Relaxed surfaces of SrAu2GeSe4 (I222)

Miller indices refer to the conventional cell with roughly a = 6.8 Å, b = 7.9 Å, c = 8.4 Å. A slab's termination, or an adsorbate's site, needn't be the most stable one. Unless it was free, the lattice is the bulk crystal's, which may come from another functional.

A (001) slab (6 Au, 3 Ge, 12 Se and 3 Sr atoms), relaxed in r2SCAN+rVV10:
24
Lattice="6.6658 0 0 0 7.7509 0 0 0 26.3967" pbc="T T F"
Se 5.488 2.285 7.711
Se 1.177 5.466 7.711
Au 3.418 2.393 8.993
Ge 0 3.875 9.034
Au 3.248 5.358 8.993
Sr 0 0 9.594
Se 1.478 2.625 10.466
Se 5.188 5.126 10.466
Se 4.664 1.401 11.807
Se 2.002 6.349 11.807
Ge 3.333 0 13.198
Au 0 1.487 13.198
Sr 3.333 3.875 13.198
Au 0 6.264 13.198
Se 2.002 1.401 14.589
Se 4.664 6.349 14.589
Se 5.188 2.625 15.93
Se 1.478 5.126 15.93
Sr 0 0 16.803
Au 3.248 2.393 17.403
Ge 0 3.875 17.363
Au 3.418 5.358 17.403
Se 1.177 2.285 18.686
Se 5.488 5.466 18.686
